Relaxed structures from a DFT study of these cases:
- an O vacancy with added H near the interface of nitrided SiO2 on the polar faces of 4H-SiC
- an O vacancy near the interface of nitrided SiO2 on the polar faces of 4H-SiC

They can include metastable forms and reference structures, such as a clean host or a free molecule. Learned potentials proposed many of the starting structures, and made any amorphous part.

A periodic cell (C83H4N13O62Si122, charge -1), relaxed in r2SCAN:
284
Lattice="11.0972 0 0 -0.4268 11.089 0 -0.4669 -0.38 26.8402" pbc="T T T"
C 7.975 0.696 0.547
C 1.998 2.035 0.743
C 3.274 7.284 0.694
C 0.195 7.936 0.686
C 10.113 2.935 0.804
C 6.326 6.505 0.756
N 4.988 1.367 0.932
C 1.202 5.044 0.868
N 8.361 8.776 0.892
N 5.393 9.558 0.874
N 10.528 10.958 0.906
N 7.08 3.598 0.979
N 4.179 4.272 0.985
N 9.235 5.813 1.012
N 2.434 10.238 0.952
Si 7.092 10.004 1.248
Si 9.712 1.127 1.305
Si 6.668 1.89 1.345
Si 5.015 7.844 1.278
Si 1.981 8.54 1.334
Si 10.033 9.276 1.295
Si 1.559 0.309 1.372
Si 3.737 2.575 1.36
Si 0.747 3.318 1.432
Si 8.762 4.124 1.431
Si 5.827 4.767 1.435
Si 2.932 5.505 1.42
Si 8.034 7.065 1.403
Si 4.125 10.748 1.359
Si -0.172 6.237 1.462
C 9.673 1.123 3.216
C 6.697 1.845 3.244
C 4.982 7.762 3.2
C 1.98 8.485 3.235
C 10.114 9.226 3.213
C 7.118 10.018 3.186
C 1.564 0.362 3.262
C 3.7 2.579 3.263
C 0.732 3.323 3.3
C 8.818 4.077 3.303
C 5.844 4.817 3.305
C 2.87 5.553 3.294
C -0.131 6.275 3.318
C 7.968 7.046 3.281
C 4.13 10.722 3.252
Si 8.826 10.476 3.844
Si 6.265 0.129 3.876
Si 3.275 0.857 3.892
Si 0.288 1.593 3.887
Si 8.395 2.341 3.888
Si 5.414 3.078 3.897
Si 2.442 3.818 3.912
Si 10.535 4.55 3.923
Si 7.545 5.317 3.921
Si 4.572 6.052 3.903
Si 1.579 6.774 3.906
Si 9.679 7.526 3.904
Si 6.688 8.287 3.857
Si 3.699 8.994 3.862
Si 0.71 9.724 3.877
C 6.267 0.126 5.781
C 3.281 0.861 5.789
C 0.291 1.595 5.781
C 8.403 2.339 5.784
C 5.423 3.081 5.789
C 2.439 3.823 5.798
C 10.539 4.558 5.804
C 7.548 5.313 5.804
C 4.571 6.051 5.793
C 1.578 6.778 5.799
C 9.679 7.525 5.793
C 6.686 8.271 5.77
C 3.702 8.991 5.774
C 0.717 9.723 5.777
C 8.827 10.468 5.754
Si 1.573 0.358 6.397
Si 9.681 1.098 6.392
Si 6.698 1.848 6.413
Si 3.719 2.588 6.409
Si 0.727 3.324 6.407
Si 8.824 4.072 6.405
Si 5.843 4.812 6.418
Si 2.867 5.551 6.413
Si -0.137 6.292 6.409
Si 7.97 7.038 6.415
Si 4.986 7.772 6.414
Si 1.999 8.5 6.42
Si 10.108 9.245 6.409
Si 7.12 9.987 6.402
Si 4.133 10.717 6.409
C 1.578 0.353 8.279
C 9.683 1.093 8.273
C 6.7 1.851 8.304
C 3.726 2.592 8.289
C 0.73 3.326 8.289
C 8.821 4.077 8.279
C 5.841 4.81 8.309
C 2.871 5.551 8.294
C -0.139 6.297 8.288
C 7.975 7.033 8.31
C 4.986 7.766 8.308
C 2 8.499 8.32
C 10.112 9.248 8.305
C 7.121 9.983 8.299
C 4.133 10.715 8.308
Si -0.123 -0.117 8.933
Si 7.98 0.617 8.932
Si 4.991 1.355 8.937
Si 2.028 2.068 8.887
Si 10.087 2.827 8.867
Si 7.125 3.581 8.934
Si 4.138 4.316 8.947
Si 1.158 5.084 8.891
Si 9.262 5.793 8.933
Si 6.266 6.535 8.943
Si 8.406 8.761 8.939
Si 5.415 9.483 8.944
Si 3.283 7.268 8.956
Si 0.286 8.01 8.951
Si 2.424 10.224 8.952
C 2.04 2.058 10.748
C 10.082 2.825 10.717
C -0.113 -0.108 10.838
C 7.984 0.622 10.829
C 4.988 1.355 10.831
C 7.134 3.587 10.829
C 1.161 5.096 10.753
C 9.268 5.79 10.835
C 6.272 6.534 10.839
C 8.411 8.768 10.833
C 5.41 9.472 10.844
C 4.143 4.318 10.856
C 3.276 7.259 10.863
C 0.276 8.007 10.86
C 2.419 10.218 10.864
Si 0.728 3.324 11.156
Si 9.705 1.132 11.439
Si 6.696 1.862 11.442
Si 8.862 4.053 11.442
Si 7.987 7.037 11.441
Si 1.586 0.384 11.503
Si 3.701 2.59 11.464
Si 5.862 4.811 11.482
Si 2.841 5.53 11.494
Si -0.124 6.265 11.494
Si 4.983 7.74 11.496
Si 1.982 8.484 11.49
Si 10.115 9.27 11.479
Si 7.116 9.988 11.456
Si 4.137 10.715 11.462
C 0.732 3.318 12.88
C 9.724 1.159 13.335
C 6.682 1.873 13.307
C 7.998 7.048 13.305
C 7.109 9.997 13.34
C 4.136 10.7 13.348
C 3.688 2.601 13.369
C 8.9 4.038 13.36
C 5.905 4.822 13.395
C 2.823 5.492 13.431
C -0.128 6.242 13.448
C 4.967 7.711 13.418
C 1.967 8.474 13.372
C 10.112 9.303 13.387
C 1.59 0.406 13.49
Si 6.255 0.149 13.947
Si 0.357 1.827 13.904
Si 8.403 2.346 13.93
Si 2.212 3.724 13.896
Si -0.376 4.372 13.91
Si 7.663 5.321 13.933
Si 3.683 8.973 13.932
Si 3.334 0.877 14.004
Si 5.423 3.117 13.996
Si 9.677 7.575 13.966
Si 6.698 8.253 13.976
Si 8.803 10.543 13.95
Si 4.551 5.949 14.065
Si 1.568 6.723 14.094
Si 0.72 9.733 14.075
C 0.734 3.287 15.202
O 7.966 5.446 15.542
H 6.71 8.248 15.457
O 3.637 0.956 15.622
O 8.388 2.177 15.566
O 3.491 8.934 15.554
O 8.552 10.727 15.582
N 6.301 0.395 15.683
N 5.383 3.092 15.749
O 4.548 5.66 15.7
N 9.511 7.774 15.673
N 0.744 9.421 15.818
N 1.64 6.789 15.869
Si 7.919 0.741 16.204
Si 5.056 1.451 16.294
H 0.722 3.259 16.291
Si 2.141 8.433 16.307
Si 8.993 6.32 16.444
O 10.367 5.443 16.705
Si -0.614 8.775 16.707
Si 5.019 4.481 16.75
Si 0.62 6.25 17.195
O 6.136 5.185 17.701
O 0.041 7.683 17.725
O 7.912 0.858 17.775
O 3.939 3.902 17.837
O 8.226 6.783 17.753
O 2.603 8.423 17.829
O 9.782 9.694 17.83
O 4.905 1.482 17.893
Si 6.886 6.345 18.543
O 1.169 5.655 18.617
O 5.978 7.679 18.71
O 0.283 0.65 18.832
Si 4.024 2.556 18.783
O 2.512 1.984 18.928
Si 10.021 10.468 19.233
Si 7.63 0.402 19.299
O 6.029 10.359 19.337
Si 2.483 8.859 19.371
O 2.073 10.42 19.371
Si 1.732 0.75 19.569
Si 5.555 8.851 19.758
O 8.572 10.805 19.773
O 7.471 5.777 19.923
Si 0.695 6.376 20.043
O 3.962 8.779 19.997
O 7.512 1.768 20.128
O 10.157 6.236 20.129
O 1.444 7.837 20.093
O 4.676 2.664 20.207
O -0.368 9.815 20.577
Si 8.828 5.509 20.771
O 9.027 3.896 20.887
O 1.42 0.875 21.166
O 6.257 8.465 21.151
Si 7.973 2.719 21.37
O 1.209 5.653 21.401
H 4.685 4.515 21.634
Si 5.085 3.058 21.78
Si 0.242 10.677 21.84
O 6.702 3.49 21.941
O 5.571 1.347 22.173
O 8.559 6.19 22.208
O 7.718 10.378 22.157
O 8.744 1.823 22.496
Si 6.62 9.256 22.503
O 10.59 0.026 22.835
O 1.319 9.91 22.78
Si 9.026 0.322 23.013
O 3.906 2.833 22.971
Si 1.309 5.78 23.006
O 5.345 9.972 23.156
Si 5.309 0.427 23.433
Si 7.706 6.636 23.486
O 2.343 6.939 23.454
O 7.26 8.177 23.49
O 1.824 4.379 23.58
O 6.401 5.705 23.686
O -0.096 6.132 23.725
O 3.754 0.265 23.826
Si 3.159 3.637 24.099
Si 2.099 10.393 24.128
O 8.623 0.027 24.578
O 4.594 7.329 24.719
O 6.116 0.895 24.814
O 4.177 4.7 24.795
Si 5.287 5.861 24.826
O 8.636 6.553 24.794
Si 2.998 7.548 24.789
O 2.607 9.09 24.928
O 1.548 0.146 25.111
Si 10.119 6.052 25.074
O -0.087 2.123 25.228
O 2.583 2.624 25.233
O 8.249 2.385 25.361
Si 7.578 0.879 25.493
O 9.979 4.469 25.461
Si 1.399 1.641 25.705
Si 9.717 2.911 25.817
O 2.506 6.73 26.12
O -0.298 7.134 26.121
O 6.126 5.853 26.213
H 0.777 4.665 26.617

A periodic cell (C83H4N13O62Si122, charge -1), relaxed in r2SCAN:
284
Lattice="11.0972 0 0 -0.4268 11.089 0 -0.4669 -0.38 26.8402" pbc="T T T"
C 7.987 0.707 0.544
C 2.037 2.079 0.692
C 6.343 6.537 0.749
C 3.285 7.297 0.699
C 0.206 7.953 0.678
C 10.132 2.944 0.797
N 5.008 1.384 0.927
C 1.216 5.067 0.862
N 8.376 8.794 0.893
N 5.408 9.574 0.87
N 2.452 10.257 0.942
N 10.544 10.977 0.895
N 7.097 3.615 0.97
N 4.189 4.291 1.006
N 9.249 5.831 1.015
Si 7.105 10.015 1.249
Si 1.583 0.347 1.329
Si 9.732 1.143 1.3
Si 6.681 1.909 1.342
Si 3.753 2.598 1.347
Si 5.027 7.86 1.281
Si 1.995 8.559 1.326
Si 10.049 9.296 1.288
Si 0.774 3.335 1.409
Si 8.78 4.14 1.423
Si 5.84 4.788 1.415
Si 2.945 5.52 1.423
Si 8.047 7.083 1.403
Si 4.14 10.767 1.353
Si -0.156 6.255 1.457
C 1.579 0.387 3.239
C 9.685 1.138 3.213
C 6.712 1.863 3.241
C 4.992 7.781 3.203
C 1.991 8.505 3.23
C 10.127 9.245 3.209
C 7.129 10.034 3.187
C 4.142 10.739 3.249
C 3.715 2.595 3.259
C 0.748 3.34 3.288
C 8.833 4.093 3.298
C 5.86 4.839 3.296
C 2.881 5.571 3.298
C -0.118 6.294 3.316
C 7.983 7.065 3.283
Si 8.839 10.492 3.84
Si 6.276 0.147 3.872
Si 3.287 0.876 3.883
Si 0.303 1.611 3.874
Si 8.409 2.358 3.883
Si 5.427 3.098 3.888
Si 2.455 3.833 3.906
Si 10.55 4.565 3.914
Si 7.558 5.334 3.915
Si 4.584 6.068 3.899
Si 1.592 6.793 3.903
Si 9.693 7.544 3.901
Si 6.699 8.303 3.857
Si 3.709 9.012 3.859
Si 0.723 9.749 3.864
C 6.276 0.141 5.78
C 3.29 0.876 5.785
C 0.301 1.61 5.775
C 8.413 2.354 5.782
C 5.433 3.098 5.786
C 2.448 3.837 5.796
C 10.55 4.572 5.8
C 7.559 5.328 5.802
C 4.581 6.066 5.793
C 1.588 6.795 5.799
C 9.69 7.541 5.793
C 6.695 8.286 5.771
C 3.711 9.008 5.774
C 0.727 9.741 5.77
C 8.837 10.483 5.753
Si 1.582 0.374 6.392
Si 9.691 1.113 6.387
Si 6.707 1.863 6.409
Si 3.728 2.603 6.404
Si 0.737 3.338 6.402
Si 8.835 4.087 6.401
Si 5.853 4.827 6.415
Si 2.876 5.566 6.41
Si -0.127 6.307 6.406
Si 7.98 7.053 6.412
Si 4.995 7.787 6.412
Si 2.008 8.517 6.416
Si 10.119 9.262 6.405
Si 7.129 10.002 6.4
Si 4.141 10.732 6.406
C 1.585 0.367 8.279
C 9.69 1.106 8.273
C 6.706 1.864 8.305
C 3.733 2.605 8.289
C 0.736 3.338 8.289
C 8.828 4.09 8.279
C 5.848 4.823 8.31
C 2.878 5.564 8.294
C -0.133 6.31 8.288
C 7.981 7.047 8.311
C 4.993 7.779 8.31
C 2.006 8.513 8.32
C 10.12 9.262 8.305
C 7.127 9.996 8.301
C 4.14 10.729 8.31
Si -0.116 -0.104 8.932
Si 7.987 0.631 8.931
Si 4.997 1.367 8.937
Si 2.035 2.081 8.886
Si 10.094 2.839 8.866
Si 7.131 3.594 8.934
Si 4.144 4.328 8.946
Si 1.164 5.096 8.889
Si 9.268 5.806 8.931
Si 6.272 6.548 8.943
Si 0.292 8.023 8.949
Si 8.413 8.774 8.937
Si 5.42 9.496 8.944
Si 3.288 7.281 8.954
Si 2.43 10.237 8.952
C 10.086 2.836 10.718
C -0.109 -0.097 10.842
C 7.988 0.633 10.832
C 4.992 1.365 10.836
C 2.044 2.068 10.751
C 7.137 3.597 10.832
C 1.165 5.106 10.755
C 9.271 5.801 10.837
C 6.274 6.545 10.842
C 8.415 8.779 10.835
C 5.413 9.484 10.849
C 4.146 4.328 10.859
C 3.279 7.27 10.866
C 0.279 8.017 10.862
C 2.423 10.229 10.868
Si 0.732 3.334 11.157
Si 9.709 1.143 11.439
Si 6.699 1.872 11.445
Si 8.865 4.063 11.442
Si 7.99 7.048 11.441
Si 1.589 0.394 11.505
Si 3.704 2.599 11.466
Si 5.864 4.821 11.483
Si 2.844 5.54 11.494
Si -0.121 6.276 11.492
Si 4.985 7.751 11.498
Si 1.984 8.494 11.493
Si 10.119 9.28 11.48
Si 7.119 9.999 11.457
Si 4.139 10.725 11.467
C 0.733 3.326 12.883
C 9.725 1.169 13.34
C 6.683 1.881 13.315
C 7.998 7.056 13.307
C 7.11 10.007 13.345
C 3.688 2.608 13.377
C 8.899 4.048 13.365
C 5.903 4.829 13.4
C 2.823 5.501 13.435
C -0.13 6.25 13.45
C 4.967 7.72 13.424
C 1.966 8.482 13.38
C 10.113 9.31 13.392
C 4.136 10.708 13.359
C 1.591 0.414 13.501
Si 0.358 1.836 13.907
Si 8.405 2.355 13.935
Si 2.212 3.734 13.898
Si -0.376 4.381 13.91
Si 7.661 5.33 13.934
Si 3.681 8.979 13.941
Si 6.255 0.157 13.953
Si 3.334 0.885 14.016
Si 5.422 3.124 14
Si 9.675 7.582 13.969
Si 6.698 8.262 13.978
Si 8.805 10.55 13.951
Si 4.55 5.958 14.067
Si 1.564 6.727 14.097
Si 0.719 9.739 14.084
C 0.734 3.298 15.205
O 7.95 5.455 15.548
H 6.711 8.258 15.459
O 3.64 0.964 15.64
O 8.389 2.183 15.575
O 3.484 8.934 15.566
O 8.557 10.732 15.586
N 6.302 0.403 15.695
O 4.543 5.666 15.707
N 9.503 7.778 15.68
N 5.377 3.097 15.76
N 0.739 9.422 15.832
N 1.626 6.785 15.876
Si 7.924 0.744 16.205
Si 5.059 1.458 16.307
H 0.719 3.272 16.294
Si 2.133 8.424 16.314
Si 8.981 6.325 16.447
O 10.35 5.445 16.714
Si -0.623 8.776 16.716
Si 5.01 4.485 16.751
Si 0.606 6.249 17.205
O 6.127 5.17 17.715
O 0.028 7.683 17.736
O 7.919 0.844 17.781
O 8.211 6.783 17.761
O 2.598 8.385 17.837
O 9.761 9.688 17.843
O 4.915 1.505 17.92
O 3.923 3.912 17.851
Si 6.869 6.345 18.542
O 1.143 5.639 18.627
O 5.94 7.664 18.705
O 0.261 0.647 18.846
Si 3.994 2.565 18.777
O 2.507 1.956 18.935
Si 10.002 10.459 19.246
Si 7.611 0.367 19.29
O 6.013 10.326 19.323
O 2.047 10.39 19.348
Si 2.455 8.826 19.376
Si 1.715 0.719 19.57
O 8.985 -0.277 19.802
Si 5.524 8.826 19.763
O 7.434 5.794 19.939
O 3.933 8.769 20.012
O 7.413 1.728 20.124
O 10.128 6.188 20.138
Si 0.675 6.338 20.07
O 1.42 7.806 20.106
O 4.596 2.752 20.246
O -0.378 9.801 20.579
Si 8.788 5.498 20.782
O 8.897 3.87 20.888
O 1.438 0.842 21.169
O 6.226 8.437 21.153
Si 7.881 2.687 21.359
O 1.175 5.609 21.422
Si 5.096 2.53 21.78
O 6.505 3.344 21.912
Si 0.222 10.666 21.85
O 5.523 0.977 22.099
O 8.531 6.115 22.238
O 7.631 10.363 22.181
O 8.619 1.801 22.501
Si 6.608 9.17 22.529
O 10.533 0.061 22.774
O 1.261 9.898 22.822
O 3.965 2.804 22.856
H 3.668 5.044 22.935
Si 8.973 0.304 23.011
Si 1.233 5.751 23.044
O 5.329 9.777 23.288
Si 5.298 0.218 23.515
Si 7.694 6.56 23.529
O 2.165 6.999 23.482
O 7.308 8.113 23.477
O 1.648 4.365 23.729
O 6.39 5.631 23.698
O -0.209 6.144 23.686
O 3.742 0.197 23.833
Si 3.253 3.889 23.894
Si 2.055 10.365 24.173
O 8.634 -0.003 24.582
O 4.52 7.214 24.619
O 6.151 0.857 24.763
O 8.597 6.511 24.85
Si 2.948 7.516 24.776
Si 5.267 5.78 24.85
O 2.66 2.638 25.017
O 2.606 9.073 24.958
O 1.548 0.172 25.128
O 4.317 4.504 25.054
Si 10.1 6.047 25.085
O -0.056 2.142 25.206
O 8.276 2.363 25.347
Si 7.603 0.866 25.501
O 9.977 4.469 25.482
Si 1.492 1.74 25.606
Si 9.749 2.904 25.808
O 2.503 6.716 26.134
O -0.301 7.146 26.111
O 6.163 5.996 26.199
H 0.805 4.691 26.612

A periodic cell (C83H4N13O62Si122, charge +1), relaxed in HSE06:
284
Lattice="11.0972 0 0 -0.4268 11.089 0 -0.4669 -0.38 26.8402" pbc="T T T"
C 7.998 0.702 0.574
C 2.04 2.062 0.746
C 3.296 7.293 0.721
C 0.212 7.945 0.712
C 10.139 2.94 0.836
C 6.346 6.517 0.781
C 1.223 5.06 0.903
N 8.383 8.787 0.929
N 5.415 9.567 0.909
N 10.553 10.97 0.938
N 5.016 1.378 0.966
N 7.105 3.609 1.013
N 4.203 4.285 1.016
N 9.257 5.823 1.05
N 2.459 10.25 0.982
Si 9.739 1.134 1.34
Si 5.035 7.855 1.316
Si 10.055 9.288 1.33
Si 7.113 10.009 1.287
Si 1.586 0.325 1.391
Si 6.692 1.902 1.383
Si 3.769 2.59 1.397
Si 8.055 7.076 1.436
Si 1.999 8.55 1.363
Si 4.148 10.759 1.397
Si 0.775 3.332 1.458
Si 8.785 4.136 1.467
Si 5.852 4.779 1.47
Si 2.955 5.518 1.457
Si -0.152 6.249 1.5
C 9.693 1.134 3.246
C 5.001 7.773 3.231
C 10.134 9.239 3.244
C 7.139 10.03 3.217
C 1.586 0.38 3.282
C 6.72 1.856 3.275
C 3.721 2.592 3.293
C 0.755 3.334 3.327
C 8.841 4.087 3.334
C 5.865 4.829 3.337
C 2.89 5.565 3.327
C 7.987 7.056 3.312
C 1.998 8.497 3.261
C 4.149 10.733 3.284
C -0.112 6.287 3.353
Si 6.285 0.139 3.901
Si 3.294 0.87 3.916
Si 0.308 1.605 3.911
Si 8.417 2.352 3.915
Si 5.434 3.089 3.922
Si 2.462 3.83 3.939
Si 7.567 5.328 3.948
Si 4.591 6.064 3.93
Si 1.598 6.787 3.934
Si 9.698 7.538 3.932
Si 6.707 8.298 3.883
Si 3.716 9.005 3.886
Si 0.73 9.74 3.899
Si 8.847 10.488 3.872
Si 10.556 4.56 3.95
C 6.283 0.135 5.803
C 3.297 0.873 5.813
C 0.309 1.609 5.807
C 8.422 2.35 5.811
C 5.438 3.092 5.814
C 2.455 3.835 5.826
C 10.559 4.568 5.833
C 7.57 5.321 5.832
C 4.586 6.062 5.82
C 1.595 6.792 5.826
C 9.698 7.536 5.821
C 6.704 8.281 5.792
C 3.717 9.002 5.795
C 0.735 9.739 5.8
C 8.846 10.482 5.783
Si 1.59 0.373 6.418
Si 9.7 1.113 6.417
Si 6.715 1.858 6.423
Si 3.732 2.598 6.427
Si 0.744 3.335 6.429
Si 8.846 4.08 6.429
Si 5.861 4.823 6.43
Si 2.88 5.564 6.433
Si -0.118 6.302 6.432
Si 7.988 7.049 6.432
Si 5.004 7.784 6.426
Si 2.014 8.515 6.436
Si 10.127 9.258 6.428
Si 7.137 9.997 6.417
Si 4.147 10.726 6.421
C 1.592 0.371 8.307
C 9.703 1.112 8.306
C 6.714 1.861 8.312
C 3.734 2.601 8.316
C 0.747 3.338 8.32
C 8.844 4.083 8.313
C 5.859 4.823 8.32
C 2.879 5.564 8.323
C -0.122 6.304 8.317
C 7.991 7.045 8.329
C 5.003 7.779 8.32
C 2.009 8.515 8.34
C 10.129 9.259 8.326
C 7.135 9.993 8.313
C 4.143 10.722 8.322
Si -0.108 -0.108 8.948
Si 7.993 0.628 8.933
Si 5.009 1.358 8.926
Si 2.03 2.085 8.915
Si 10.12 2.842 8.908
Si 7.138 3.589 8.934
Si 4.158 4.33 8.94
Si 1.165 5.085 8.921
Si 9.275 5.806 8.947
Si 6.282 6.549 8.947
Si 8.42 8.773 8.948
Si 5.429 9.496 8.948
Si 3.298 7.29 8.951
Si 0.297 8.018 8.968
Si 2.433 10.238 8.966
C 7.992 0.632 10.825
C 5.01 1.348 10.819
C 2.043 2.079 10.802
C 10.127 2.843 10.787
C 7.142 3.591 10.825
C 1.171 5.093 10.809
C 9.277 5.801 10.85
C 6.285 6.549 10.846
C 8.42 8.782 10.843
C -0.102 -0.102 10.854
C 4.163 4.333 10.852
C 3.294 7.296 10.859
C 0.282 8.007 10.886
C 5.419 9.487 10.851
C 2.42 10.233 10.885
Si 0.756 3.338 11.286
Si 9.705 1.128 11.433
Si 6.71 1.867 11.428
Si 3.749 2.582 11.396
Si 8.858 4.066 11.435
Si 2.873 5.58 11.43
Si 7.999 7.054 11.443
Si 1.583 0.39 11.529
Si 5.886 4.827 11.473
Si -0.127 6.271 11.524
Si 5.003 7.761 11.495
Si 1.983 8.498 11.499
Si 10.121 9.277 11.489
Si 7.124 10.002 11.454
Si 4.141 10.718 11.463
C 0.814 3.342 13.105
C 9.699 1.151 13.306
C 6.682 1.871 13.293
C 3.771 2.594 13.328
C 8.871 4.036 13.326
C 8.006 7.067 13.308
C 7.102 10.012 13.339
C 5.927 4.84 13.39
C 2.883 5.564 13.399
C 4.984 7.738 13.418
C 1.966 8.472 13.383
C 10.114 9.313 13.398
C 4.123 10.712 13.353
C 1.571 0.421 13.534
Si 2.473 3.817 13.526
C -0.144 6.224 13.496
Si 6.244 0.157 13.944
Si 8.386 2.339 13.905
Si 7.679 5.341 13.922
Si 3.682 8.98 13.939
Si 8.789 10.546 13.945
Si 3.324 0.882 14.007
Si 0.259 1.773 13.972
Si 5.481 3.134 13.99
Si 10.609 4.358 13.986
Si 9.676 7.59 13.982
Si 6.71 8.275 13.976
Si 4.61 5.992 14.057
Si 1.554 6.733 14.108
Si 0.719 9.732 14.089
C -0.051 3.046 15.4
O 8.324 2.179 15.539
O 8.002 5.452 15.53
H 6.72 8.269 15.455
O 3.626 1.021 15.617
O 3.49 8.94 15.558
O 8.536 10.747 15.574
N 6.273 0.405 15.682
N 5.383 3.115 15.74
O 4.561 5.68 15.684
N 9.509 7.797 15.688
H 0.948 3.332 15.768
N 0.75 9.42 15.824
N 1.646 6.784 15.877
Si 7.892 0.745 16.19
Si 5.053 1.482 16.291
H 10.405 2.87 16.254
Si 2.143 8.434 16.309
Si 8.997 6.341 16.45
Si 5.026 4.505 16.736
O 10.371 5.475 16.728
Si -0.61 8.793 16.715
Si 0.621 6.277 17.215
O 6.134 5.189 17.704
O 0.047 7.708 17.735
O 7.895 0.874 17.763
O 3.929 3.935 17.823
O 8.211 6.792 17.751
O 2.601 8.419 17.831
O 9.794 9.723 17.831
O 4.903 1.532 17.9
Si 6.875 6.36 18.54
O 1.167 5.674 18.632
O 5.949 7.675 18.712
O 0.273 0.687 18.842
Si 3.996 2.596 18.758
O 2.515 1.994 18.943
Si 10.017 10.498 19.232
Si 7.613 0.386 19.272
O 6.021 10.343 19.31
O 2.056 10.429 19.349
Si 2.464 8.866 19.366
Si 1.722 0.754 19.569
O 8.992 -0.249 19.768
Si 5.53 8.848 19.753
O 7.451 5.813 19.934
O 3.94 8.796 19.998
O 7.411 1.731 20.132
O 10.148 6.212 20.132
Si 0.686 6.388 20.056
O 1.425 7.852 20.097
O 4.611 2.794 20.225
O -0.375 9.851 20.575
Si 8.811 5.51 20.763
O 8.925 3.883 20.851
O 1.444 0.883 21.169
O 6.221 8.476 21.152
Si 7.91 2.709 21.337
O 1.196 5.679 21.419
Si 5.123 2.621 21.75
Si 0.22 10.712 21.843
O 6.54 3.395 21.88
O 5.445 1.088 22.181
O 8.572 6.107 22.233
O 7.64 10.413 22.166
O 8.625 1.841 22.503
Si 6.63 9.213 22.513
O 10.539 0.104 22.777
O 3.99 3.132 22.762
O 1.263 9.943 22.813
Si 8.978 0.344 23.011
Si 1.3 5.785 23.026
O 5.352 9.83 23.273
O 7.353 8.15 23.44
Si 7.739 6.6 23.506
O 2.349 6.921 23.479
Si 5.299 0.248 23.558
O 1.842 4.372 23.55
O 6.407 5.704 23.702
O -0.087 6.119 23.772
O 3.74 0.219 23.891
Si 3.193 3.669 24.05
Si 2.044 10.37 24.174
O 8.627 0.024 24.576
O 4.592 7.322 24.711
O 6.152 0.878 24.805
O 4.203 4.688 24.794
O 8.648 6.538 24.82
Si 2.998 7.532 24.816
Si 5.299 5.868 24.854
O 2.565 9.063 24.941
O 1.525 0.147 25.149
O 2.658 2.547 25.087
Si 10.131 6.053 25.127
O -0.037 2.175 25.249
O 8.288 2.367 25.384
Si 7.614 0.87 25.532
O 9.985 4.477 25.509
Si 1.44 1.665 25.706
Si 9.747 2.916 25.858
O 6.112 5.872 26.243
O 2.547 6.726 26.159
O -0.294 7.142 26.162
H 0.794 4.685 26.653
